Relaxed structures from a DFT study of these cases:
- an O vacancy with added 2 F near the interface of amorphous Al2O3 on amorphous InGaZnO4
- an O vacancy near the interface of amorphous Al2O3 on amorphous InGaZnO4

They can include metastable forms and reference structures, such as a clean host or a free molecule. Learned potentials proposed many of the starting structures, and made any amorphous part.

A periodic cell (Al52F2Ga20In20O157Zn20), relaxed in r2SCAN:
271
Lattice="11 0 0 0 11 0 0 0 25.6374" pbc="T T T"
O 7.632 9.936 0.212
O 0.294 10.024 0.214
F 7.894 7.481 0.407
Ga 7.979 3.661 0.497
In 2.55 3.962 0.475
Zn 3.537 0.558 0.684
O 5.487 7.461 0.695
Ga 5.691 5.597 1.007
In 9.374 9.06 0.998
Zn 7.635 0.643 1.094
O 6.022 3.193 1.096
O 9.234 4.88 1.233
In 0.018 6.169 1.176
In 3.467 7.575 1.157
O 1.385 7.827 1.168
O 3.862 5.422 1.298
Zn 10.676 3.082 1.514
O 3.167 2.253 1.633
O 3.326 9.87 1.632
O 0.326 1.129 1.722
O 8.757 2.325 1.655
Zn 1.438 9.79 1.831
O 0.929 4.459 2.185
O 5.904 0.309 2.419
O 9.682 7.487 2.511
O 8.815 10.568 2.538
Ga 5.752 2.136 2.553
O 6.44 5.647 2.778
Zn 8.485 5.81 2.92
Ga 10.382 0.361 3.086
O 4.295 7.732 3.15
Ga 2.826 2.072 3.417
O 0.393 9.774 3.493
In 4.28 9.923 3.516
Zn 8.822 2.845 3.577
O 1.088 6.744 3.683
O 7.08 2.17 3.886
O 4.574 2.755 3.859
Zn 4.994 4.753 3.885
Ga 10.757 7.995 3.948
Ga 1.352 4.891 3.957
O 2.888 0.403 4.138
In 7.347 10.96 4.213
O 9.323 4.54 4.252
Zn 2.881 7.149 4.348
In 6.033 7.363 4.338
O 1.647 3.033 4.391
O 10.09 1.489 4.512
O 3.216 5.216 4.55
O 5.998 9.425 4.55
O 7.929 6.938 5.018
Zn 1.589 10.235 5.036
O 2.941 8.885 5.158
Ga 5.738 2.488 5.471
O 6.147 4.322 5.491
O 8.753 10.094 5.529
Zn 0.119 2.984 5.669
O 10.65 8.133 5.746
O 0.85 4.936 5.882
O 6.614 0.969 6.004
In 8.256 5.029 5.955
O 5.03 6.86 6.144
In 2.8 4.059 6.356
In 9.774 0.564 6.531
O 4.16 2.357 6.568
In 8.678 8.265 6.623
Zn 0.282 6.553 6.73
O 0.821 10.768 6.738
O 9.725 2.646 7.043
In 3.87 8.335 6.957
Zn 2.746 0.961 7.098
O 1.497 2.546 7.175
O 4.143 10.431 7.33
Zn 5.625 5.412 7.362
O 9.398 6.31 7.387
O 1.736 7.695 7.611
In 6.346 10.845 7.695
O 7.407 4.434 7.775
O 7.026 8.831 7.816
Ga 0.808 9.307 7.896
O 3.98 4.525 8.031
O 8.428 0.425 8.183
In 8.067 2.565 8.513
Ga 4.399 2.732 8.544
O 10.103 9.032 8.589
O 6.059 1.895 8.667
In 0.236 3.061 8.795
Zn 8.512 5.518 9.016
O 3.308 1.194 9.12
O 4.179 8.344 9.065
Ga 3.859 10.242 9.239
O 5.918 6.118 9.257
O 1.938 9.777 9.35
O 10.923 1.123 9.523
O 9.422 3.821 9.642
Zn 2.241 7.605 9.579
In 6.292 8.153 9.663
O 5.674 10.411 9.84
O 1.689 3.89 10.007
In 9.333 10.956 10.043
Zn 1.62 0.535 10.104
Ga 9.978 7.894 10.104
O 8.308 7.065 10.218
Ga 4.681 5.283 10.318
O 4.534 3.419 10.377
O 0.48 6.919 10.37
Zn 6.078 1.305 10.572
O 8.034 1.531 10.603
O 3.193 6.404 10.754
Ga 2.878 2.99 11.186
O 9.756 9.356 11.281
In 1.213 5.321 11.592
O 2.176 1.382 11.699
In 9.19 2.86 11.712
O 3.388 9.351 11.819
O 5.899 8.472 11.949
O 5.435 5.917 11.999
Zn 7.521 6.265 11.952
Ga 4.223 7.5 11.962
O 10.958 3.674 12.243
O 5.2 1.22 12.255
O 8.111 4.526 12.396
Zn 5.017 10.318 12.366
O 2.843 4.221 12.526
O 10.113 1.056 12.734
Ga 0.936 1.244 13.037
Ga 9.8 8.908 13.075
O 8.303 7.725 13.2
Ga 2.292 9.107 13.311
Zn 4.36 4.883 13.413
O 0.55 8.252 13.397
O 3.267 7.337 13.498
O 0.624 5.584 13.646
Ga 5.923 2.026 13.702
O 7.779 2.168 13.771
Ga 6.694 8.416 13.759
O 1.51 10.725 13.912
O 5.872 3.833 14.029
Al 0.064 3.974 14.029
Al 7.757 4.042 14.054
O 6.256 10.17 14.058
O 1 2.504 14.329
Al 0.665 6.965 14.635
O 9.484 9.914 14.559
In 9.309 1.049 14.768
O 9.451 3.798 14.83
O 7.476 5.55 15.046
O 3.111 9.214 15.095
O 5.749 7.58 15.213
O 4.131 5.673 15.336
Al 3.657 7.49 15.314
O 5.325 1.426 15.388
O 10.211 7.21 15.582
O 1.984 6.762 15.741
Al 1.934 10.404 15.653
Al 6.195 10.903 15.666
O 3.075 3.373 15.841
Al 5.831 5.645 15.821
Al 8.659 6.457 16.046
Al 9.823 8.949 16.011
Al 1.405 2.493 16.081
O 0.674 4.243 16.126
Al 2.46 5.029 16.073
O 7.841 0.274 16.217
O 2.234 0.963 16.312
O 10.534 1.85 16.446
Al 4.591 2.724 16.429
O 8.197 8.214 16.353
O 0.447 9.632 16.384
Al 9.836 3.55 16.659
O 5.744 4.064 16.794
O 5.539 9.725 16.789
Al 6.518 8.186 16.922
O 8.087 2.778 17.218
O 8.948 5.12 17.2
O 3.976 7.646 17.271
O 6.66 6.352 17.369
Al 7.296 4.288 17.62
O 2.717 10.115 17.693
Al 7.91 1.124 17.77
O 2.538 5.2 17.843
Al 4.197 9.288 17.843
O 4.269 1.875 17.932
Al 2.611 1.001 18.149
O 1.535 2.546 18.065
Al 0.969 9.542 18.099
Al 2.754 6.864 18.317
O 10.318 3.485 18.517
O 6.493 0.506 18.642
Al 1.176 4.282 18.613
O 1.374 7.905 18.58
O 10.206 9.069 18.635
Al 10.898 1.771 18.676
O 6.77 8.473 18.7
O 0.876 0.179 18.836
O 9.334 0.802 18.762
O 0.141 5.709 18.965
Al 7.218 6.767 19.141
Al 9.471 5.013 19.234
O 7.492 4.671 19.34
O 8.951 6.79 19.341
Al 10.697 7.411 19.321
Al 5.091 1.454 19.462
O 4.567 9.302 19.622
Al 9.492 10.304 19.685
Al 6.399 9.927 19.786
O 3.296 0.815 19.91
O 3.519 6.731 19.91
O 1.964 4.204 20.287
O 5.981 6.347 20.344
O 5.938 2.751 20.432
O 0.488 1.898 20.476
O 8 10.169 20.524
Al 1.033 0.173 20.722
Al 6.132 4.57 20.749
Al 4.881 7.733 20.748
O 5.535 0.29 20.856
O 2.069 9.682 20.859
O 9.769 4.704 21.004
Al 3.009 5.454 20.996
Al 3.772 10.39 20.983
O 0.07 7.438 21.063
O 10.467 10.409 21.101
Al 1.419 2.972 21.448
O 6.246 8.737 21.433
O 4.411 4.574 21.631
Al 6.542 1.563 21.79
Al 0.181 5.69 21.806
Al 1.683 8.13 21.779
O 3.688 8.251 22.036
O 8.236 2.18 22.083
O 1.925 6.302 22.073
Al 8.756 3.923 22.191
Al 7.595 9.604 22.156
O 7.166 4.732 22.265
O 2.796 2.394 22.451
O 1.087 0.396 22.551
O 0.686 4.018 22.6
O 3.898 10.863 22.807
Al 4.176 3.375 22.911
Al 10.615 10.315 22.881
O 6.958 0.087 22.975
O 9.092 9.15 23.016
O 5.611 2.366 23.104
Al 2.536 0.852 23.327
O 10.278 5.953 23.311
O 0.641 8.763 23.284
Al 6.689 5.752 23.637
O 5.167 6.48 23.604
F 7.917 7.022 23.579
Al 9.758 7.582 23.592
Al 4.25 7.933 23.683
Al 8.751 1.803 23.782
Al 5.393 10.812 23.799
O 9.33 3.556 23.87
O 10.018 0.61 24.145
Al 0.007 4.239 24.203
O 5.519 9.113 24.269
O 4.107 3.508 24.68
O 2.861 8.144 24.753
O 2.12 0.737 24.993
O 7.503 2.096 25.028
Al 5.64 2.495 24.993
Al 1.086 8.475 25.051
O 5.11 0.807 25.218
O 6.828 4.963 25.231
O 1.091 5.242 25.229
O 0.393 2.767 25.317
O 10.354 7.71 25.271
Al 0.404 0.915 25.486
Al 6.579 8.57 25.586

A periodic cell (Al52F2Ga20In20O157Zn20), relaxed in r2SCAN:
271
Lattice="11 0 0 0 11 0 0 0 25.6374" pbc="T T T"
Ga 8.319 3.747 0.122
O 7.672 9.875 0.326
O 0.367 10.05 0.265
In 2.648 4.004 0.46
Zn 3.518 0.591 0.688
O 5.735 7.419 0.74
Ga 5.793 5.459 1.007
In 9.49 9.172 1.04
Zn 7.641 0.692 1.111
O 5.909 3.272 1.085
O 9.28 5.086 1.126
In 3.638 7.599 1.102
In 0.115 6.218 1.208
O 1.506 7.83 1.162
O 3.946 5.464 1.252
O 8.815 2.494 1.531
Zn 10.785 3.084 1.524
O 3.134 2.289 1.621
O 3.403 9.888 1.619
O 0.362 1.163 1.728
Zn 1.521 9.744 1.863
O 0.96 4.478 2.208
O 5.972 0.39 2.41
Ga 5.818 2.222 2.549
O 9.648 7.579 2.511
O 8.865 10.7 2.53
O 6.481 5.629 2.804
Zn 8.516 5.806 2.849
Ga 10.454 0.416 3.115
O 4.335 7.755 3.13
Ga 2.857 2.107 3.413
Zn 8.858 2.925 3.465
O 0.418 9.797 3.492
In 4.328 9.957 3.506
O 1.046 6.77 3.664
O 7.144 2.236 3.877
O 4.604 2.783 3.857
Zn 5.004 4.794 3.91
Ga 1.35 4.917 3.976
Ga 10.724 8.035 3.966
O 2.909 0.421 4.102
In 7.386 0.016 4.198
O 9.353 4.593 4.224
Zn 2.866 7.191 4.264
In 6.073 7.388 4.318
O 1.694 3.059 4.418
O 10.119 1.558 4.512
O 3.218 5.266 4.543
O 6.05 9.458 4.512
O 7.952 6.979 5.041
Zn 1.627 10.259 5.035
O 2.966 8.899 5.129
Ga 5.748 2.518 5.473
O 6.153 4.346 5.505
O 8.786 10.125 5.51
Zn 0.134 3.005 5.672
O 10.667 8.169 5.765
O 0.856 4.959 5.885
In 8.273 5.056 5.935
O 6.616 0.99 5.982
O 5.073 6.887 6.134
In 2.812 4.078 6.35
In 9.793 0.596 6.524
O 4.168 2.373 6.567
In 8.689 8.296 6.632
Zn 0.289 6.574 6.738
O 0.843 10.789 6.732
In 3.876 8.335 6.936
Zn 2.748 0.982 7.102
O 9.741 2.667 7.055
O 1.507 2.571 7.183
O 4.149 10.439 7.311
Zn 5.643 5.431 7.359
O 9.414 6.33 7.39
O 1.747 7.711 7.605
In 6.349 10.867 7.681
O 7.431 4.452 7.762
O 7.042 8.86 7.824
Ga 0.817 9.322 7.888
O 3.993 4.543 8.027
O 8.433 0.443 8.164
In 8.075 2.583 8.513
Ga 4.402 2.746 8.545
O 10.115 9.051 8.596
O 6.065 1.91 8.663
In 0.239 3.069 8.802
Zn 8.53 5.53 9.011
O 4.184 8.35 9.047
O 3.313 1.202 9.114
Ga 3.864 10.248 9.217
O 5.928 6.125 9.26
O 1.948 9.786 9.345
O 10.931 1.125 9.521
Zn 2.251 7.611 9.577
O 9.427 3.83 9.654
In 6.293 8.163 9.66
O 5.672 10.418 9.831
O 1.689 3.895 10.017
In 9.338 10.952 10.021
Zn 1.629 0.54 10.108
Ga 9.986 7.9 10.109
O 8.316 7.071 10.22
Ga 4.685 5.291 10.316
O 4.529 3.426 10.379
O 0.486 6.921 10.369
Zn 6.085 1.302 10.568
O 8.041 1.527 10.595
O 3.197 6.408 10.753
Ga 2.877 2.995 11.197
O 9.758 9.363 11.283
In 1.199 5.316 11.6
O 2.176 1.383 11.708
In 9.192 2.85 11.719
O 3.379 9.341 11.832
O 5.893 8.473 11.945
O 5.436 5.915 12.004
Zn 7.527 6.26 11.952
Ga 4.22 7.497 11.967
O 5.194 1.217 12.246
O 10.967 3.646 12.258
O 8.115 4.519 12.402
Zn 5.006 10.316 12.362
O 2.833 4.223 12.539
O 10.106 1.045 12.748
Ga 0.929 1.234 13.042
Ga 9.793 8.916 13.078
O 8.297 7.729 13.201
Ga 2.286 9.095 13.322
Zn 4.354 4.889 13.418
O 0.542 8.247 13.403
O 3.267 7.324 13.506
O 0.586 5.576 13.643
Ga 5.909 2.019 13.7
O 7.762 2.155 13.766
Ga 6.682 8.407 13.759
O 1.506 10.715 13.921
O 5.862 3.827 14.032
Al 0.059 3.957 14.052
Al 7.748 4.029 14.056
O 6.237 10.158 14.06
O 0.981 2.475 14.352
Al 0.65 6.954 14.636
O 9.48 9.915 14.569
In 9.298 1.056 14.779
O 9.437 3.754 14.84
O 7.47 5.542 15.044
O 3.094 9.195 15.113
O 5.742 7.567 15.22
Al 3.643 7.471 15.325
O 5.31 1.415 15.384
O 4.121 5.659 15.354
O 10.2 7.202 15.584
O 1.97 6.742 15.739
Al 1.915 10.389 15.665
Al 6.179 10.891 15.666
Al 5.826 5.631 15.824
O 3.061 3.362 15.857
Al 9.815 8.938 16.013
Al 1.397 2.48 16.101
O 0.654 4.231 16.108
Al 2.439 5.015 16.091
Al 8.651 6.448 16.051
O 7.823 0.267 16.221
O 2.217 0.945 16.33
Al 4.584 2.714 16.429
O 8.191 8.206 16.366
O 0.433 9.618 16.405
O 10.528 1.841 16.497
Al 9.829 3.549 16.68
O 5.744 4.05 16.796
O 5.529 9.71 16.797
Al 6.511 8.172 16.93
O 8.079 2.758 17.24
O 8.941 5.108 17.193
O 3.963 7.625 17.289
O 6.654 6.338 17.375
Al 7.301 4.278 17.618
O 2.704 10.095 17.713
Al 7.895 1.101 17.78
Al 4.186 9.272 17.849
O 4.265 1.851 17.923
O 2.497 5.185 17.863
O 1.526 2.538 18.08
Al 0.961 9.52 18.123
Al 2.601 0.983 18.162
Al 2.748 6.84 18.345
O 10.298 3.48 18.552
O 1.362 7.872 18.591
O 6.486 0.466 18.662
Al 10.875 1.755 18.659
Al 1.17 4.256 18.681
O 6.76 8.448 18.714
O 10.206 9.045 18.662
O 9.312 0.775 18.782
O 0.859 0.169 18.853
O 0.134 5.669 19.084
Al 7.219 6.743 19.147
O 7.483 4.653 19.343
Al 9.454 4.984 19.335
Al 5.073 1.401 19.449
O 8.948 6.768 19.359
Al 10.695 7.389 19.36
O 4.564 9.283 19.628
Al 9.487 10.276 19.701
Al 6.395 9.895 19.809
O 3.341 0.776 19.904
O 3.522 6.691 19.933
O 1.973 4.158 20.329
O 5.926 2.723 20.383
O 5.99 6.323 20.366
O 0.453 1.898 20.473
O 8.001 10.114 20.543
Al 0.972 0.176 20.745
Al 6.116 4.536 20.721
Al 4.879 7.705 20.742
O 2.024 9.696 20.848
O 5.578 0.261 20.904
Al 2.986 5.428 21.036
Al 3.734 10.332 20.996
O 9.664 4.728 21.129
O 0.066 7.458 21.096
O 10.43 10.378 21.139
Al 1.351 2.966 21.493
O 6.23 8.719 21.451
O 4.407 4.533 21.631
Al 6.546 1.594 21.697
Al 1.663 8.145 21.806
Al 0.117 5.754 21.899
O 3.679 8.303 21.995
O 8.241 2.11 22.15
O 1.913 6.303 22.103
Al 7.635 9.491 22.156
Al 8.717 3.849 22.328
O 7.042 4.508 22.28
O 2.751 2.397 22.468
O 1.024 0.448 22.556
O 0.589 4.022 22.621
O 3.859 10.862 22.799
Al 4.194 3.293 22.875
F 7.924 6.767 22.925
Al 10.642 10.221 22.912
O 7.11 0.036 23.065
O 5.555 2.152 23.079
O 9.097 9.039 23.073
Al 2.492 0.844 23.32
O 0.83 8.878 23.309
Al 6.64 5.701 23.536
O 10.332 6.02 23.463
O 5.196 6.565 23.569
Al 4.277 8.014 23.632
Al 8.414 1.236 23.727
Al 5.377 10.937 23.754
Al 9.407 7.438 23.858
O 9.232 3.752 24.053
O 9.947 0.471 24.174
O 5.521 9.208 24.235
Al 0.004 4.281 24.256
O 4.176 3.531 24.623
O 2.948 8.159 24.766
O 2.112 0.764 24.991
O 7.47 2.003 25.031
Al 1.149 8.486 25.044
Al 5.651 2.508 25.054
O 6.88 4.93 25.138
F 7.956 7.511 25.09
O 5.101 0.818 25.247
O 0.336 2.757 25.285
O 1.167 5.223 25.258
O 10.408 7.772 25.33
Al 0.394 0.927 25.486
Al 6.603 8.598 25.48

A periodic cell (Al52F2Ga20In20O157Zn20), relaxed in r2SCAN:
271
Lattice="11 0 0 0 11 0 0 0 25.6374" pbc="T T T"
O 0.361 10.017 0.222
Ga 8.315 3.807 0.294
O 7.583 9.591 0.254
In 2.594 3.952 0.454
Zn 3.605 0.562 0.728
O 5.633 7.278 0.792
Zn 7.205 0.376 0.875
In 9.469 9.105 0.884
Ga 5.738 5.35 1.031
O 5.947 3.275 1.137
O 9.11 5.31 1.097
In 0.014 6.212 1.087
In 3.543 7.494 1.138
O 1.42 7.814 1.16
O 3.885 5.369 1.333
O 3.153 2.249 1.643
O 9.05 2.674 1.589
Zn 10.94 3.042 1.551
O 3.364 9.845 1.617
O 0.429 1.108 1.712
Zn 1.482 9.748 1.853
O 0.943 4.549 2.172
O 5.847 0.36 2.378
O 8.772 10.708 2.356
O 9.648 7.622 2.46
Ga 5.783 2.198 2.564
O 6.437 5.592 2.839
Zn 8.491 5.872 2.908
Ga 10.344 0.404 3.005
O 4.258 7.722 3.148
Ga 2.831 2.084 3.427
Zn 8.846 2.946 3.491
O 0.362 9.824 3.467
In 4.258 9.914 3.523
O 1.031 6.786 3.721
O 7.146 2.179 3.831
O 4.583 2.758 3.881
Zn 4.962 4.769 3.918
Ga 10.706 8.058 3.926
Ga 1.318 4.933 3.961
In 7.359 10.987 4.114
O 2.892 0.417 4.151
O 9.356 4.612 4.247
Zn 2.833 7.175 4.335
In 6.03 7.357 4.276
O 1.625 3.062 4.355
O 10.084 1.521 4.45
O 6.029 9.427 4.452
O 3.189 5.243 4.573
O 7.928 6.957 4.981
Zn 1.56 10.26 5.013
O 2.923 8.91 5.149
O 8.746 10.108 5.438
Ga 5.716 2.492 5.482
O 6.14 4.312 5.513
Zn 0.106 3.004 5.638
O 10.628 8.182 5.738
O 6.568 0.947 5.93
O 0.834 4.95 5.893
In 8.248 5.048 5.934
O 5.056 6.884 6.126
In 9.751 0.588 6.443
In 2.781 4.085 6.371
O 4.141 2.376 6.58
In 8.645 8.29 6.573
Zn 0.255 6.584 6.694
O 0.798 10.791 6.721
In 3.859 8.333 6.937
O 9.719 2.656 7.014
Zn 2.734 0.969 7.079
O 1.486 2.553 7.153
O 4.134 10.436 7.308
Zn 5.625 5.423 7.35
O 9.377 6.349 7.369
O 1.719 7.711 7.592
In 6.328 10.864 7.656
O 7.415 4.451 7.769
O 7.026 8.858 7.8
Ga 0.792 9.324 7.87
O 3.977 4.543 8.043
O 8.417 0.444 8.108
In 8.068 2.578 8.494
Ga 4.388 2.738 8.548
O 6.055 1.902 8.648
O 10.093 9.066 8.598
In 0.23 3.054 8.772
Zn 8.524 5.532 8.999
O 4.165 8.351 9.047
O 3.297 1.195 9.111
O 5.904 6.13 9.249
Ga 3.849 10.25 9.213
O 1.927 9.784 9.33
O 10.913 1.14 9.553
O 9.429 3.829 9.629
Zn 2.224 7.613 9.563
In 6.28 8.163 9.643
O 5.664 10.412 9.822
In 9.325 10.924 9.948
O 1.689 3.869 9.996
Zn 1.612 0.534 10.104
Ga 9.966 7.896 10.094
O 8.295 7.069 10.213
Ga 4.66 5.288 10.297
O 0.461 6.908 10.34
O 4.521 3.419 10.38
Zn 6.09 1.294 10.559
O 8.047 1.513 10.565
O 3.173 6.408 10.745
Ga 2.869 2.978 11.197
O 9.731 9.365 11.261
In 1.185 5.297 11.558
O 2.177 1.361 11.711
In 9.201 2.836 11.691
O 3.366 9.351 11.827
Zn 7.511 6.253 11.943
O 5.417 5.918 11.99
Ga 4.203 7.5 11.955
O 5.876 8.479 11.95
O 5.191 1.216 12.24
O 10.981 3.613 12.243
O 8.111 4.508 12.38
Zn 5.001 10.318 12.353
O 2.821 4.217 12.532
O 10.097 1.049 12.763
Ga 0.923 1.221 13.04
Ga 9.778 8.93 13.05
O 8.283 7.735 13.199
Ga 2.284 9.114 13.324
Zn 4.34 4.894 13.408
O 0.537 8.266 13.363
O 3.264 7.336 13.505
O 0.555 5.582 13.579
Ga 5.884 2.021 13.703
O 7.735 2.151 13.76
Ga 6.666 8.414 13.755
O 5.846 3.832 14.025
Al 0.082 3.95 14.037
Al 7.739 4.019 14.034
O 1.488 10.712 13.95
O 6.23 10.165 14.076
O 1.003 2.46 14.345
O 9.481 9.935 14.544
Al 0.651 6.955 14.568
In 9.289 1.085 14.771
O 9.438 3.727 14.808
O 7.465 5.537 15.029
O 3.089 9.202 15.122
O 5.75 7.571 15.236
Al 3.625 7.476 15.327
O 5.305 1.425 15.404
O 4.109 5.67 15.367
O 10.197 7.211 15.509
O 1.944 6.753 15.705
Al 1.906 10.38 15.695
Al 6.184 10.903 15.68
Al 5.821 5.643 15.818
O 3.068 3.384 15.895
O 0.651 4.249 16.002
Al 8.661 6.46 15.996
Al 9.821 8.936 15.952
Al 1.419 2.487 16.092
Al 2.403 5.032 16.088
O 7.832 0.301 16.224
O 2.236 0.943 16.34
O 8.215 8.213 16.364
O 0.412 9.596 16.445
O 10.557 1.876 16.527
Al 4.593 2.727 16.457
Al 9.861 3.596 16.641
O 5.759 4.062 16.801
O 5.543 9.712 16.816
Al 6.541 8.184 16.941
O 8.123 2.806 17.244
O 8.977 5.148 17.15
O 3.915 7.633 17.288
O 6.667 6.346 17.379
Al 7.326 4.324 17.605
O 2.686 10.07 17.732
Al 7.91 1.149 17.779
O 2.354 5.241 17.865
Al 4.186 9.272 17.852
O 4.276 1.869 17.965
O 1.556 2.565 18.06
Al 2.606 0.994 18.168
Al 0.932 9.505 18.169
Al 2.727 6.863 18.374
O 10.392 3.597 18.515
Al 10.903 1.792 18.604
O 6.506 0.518 18.662
O 1.302 7.84 18.705
O 6.803 8.46 18.726
O 0.869 0.189 18.82
O 9.332 0.851 18.783
Al 1.219 4.229 18.814
O 10.217 9.078 18.808
Al 7.253 6.745 19.149
O 7.518 4.676 19.336
O 9.007 6.731 19.326
Al 9.457 4.951 19.39
Al 5.116 1.473 19.494
Al 10.656 7.438 19.546
O 0.247 5.639 19.629
O 4.577 9.3 19.627
Al 9.501 10.381 19.745
Al 6.411 9.928 19.814
O 3.268 0.815 19.941
O 3.608 6.681 19.889
O 2.212 4.053 20.316
O 0.527 1.95 20.413
O 6.056 6.351 20.395
O 5.979 2.752 20.491
O 8.006 10.198 20.558
Al 1.067 0.223 20.694
Al 6.182 4.579 20.824
Al 4.926 7.721 20.758
O 5.536 0.302 20.872
O 2.06 9.682 20.852
Al 3.071 5.433 21.005
Al 3.78 10.388 20.985
O 9.626 4.579 21.116
O 10.491 10.515 21.136
O 10.819 7.534 21.359
O 6.237 8.78 21.448
Al 1.526 2.883 21.473
O 4.479 4.631 21.714
Al 0.149 5.581 21.684
Al 6.576 1.53 21.84
Al 1.709 8.161 21.829
O 1.865 6.321 21.913
O 3.676 8.213 22.02
O 8.272 2.118 22.233
Al 7.643 9.576 22.181
Al 8.708 3.857 22.363
O 7.143 4.655 22.364
O 1.135 0.523 22.517
O 2.904 2.405 22.503
O 0.7 3.949 22.536
F 8.18 6.946 22.659
O 3.914 10.847 22.806
Al 10.678 10.377 22.899
O 6.966 0.033 23.022
Al 4.277 3.392 22.952
O 9.17 9.231 23.036
O 5.664 2.319 23.163
Al 9.909 7.564 23.233
Al 2.591 0.866 23.34
O 10.381 5.845 23.322
O 0.791 8.888 23.284
Al 6.926 5.927 23.638
O 5.376 6.64 23.604
Al 4.254 7.937 23.659
Al 5.385 10.845 23.828
Al 8.762 1.706 23.914
O 9.326 3.528 24.082
O 10.105 0.609 24.21
Al 0.115 4.278 24.166
O 5.381 9.166 24.349
O 4.175 3.544 24.701
O 2.881 8.017 24.748
F 7.685 7.183 24.87
O 2.208 0.671 24.998
Al 5.744 2.592 25.045
Al 1.119 8.459 25.041
O 6.849 4.768 25.101
O 10.378 7.732 25.105
O 7.549 1.953 25.184
O 1.182 5.263 25.208
O 5.212 0.839 25.284
O 0.575 2.778 25.279
Al 6.5 8.336 25.409
Al 0.507 0.914 25.499
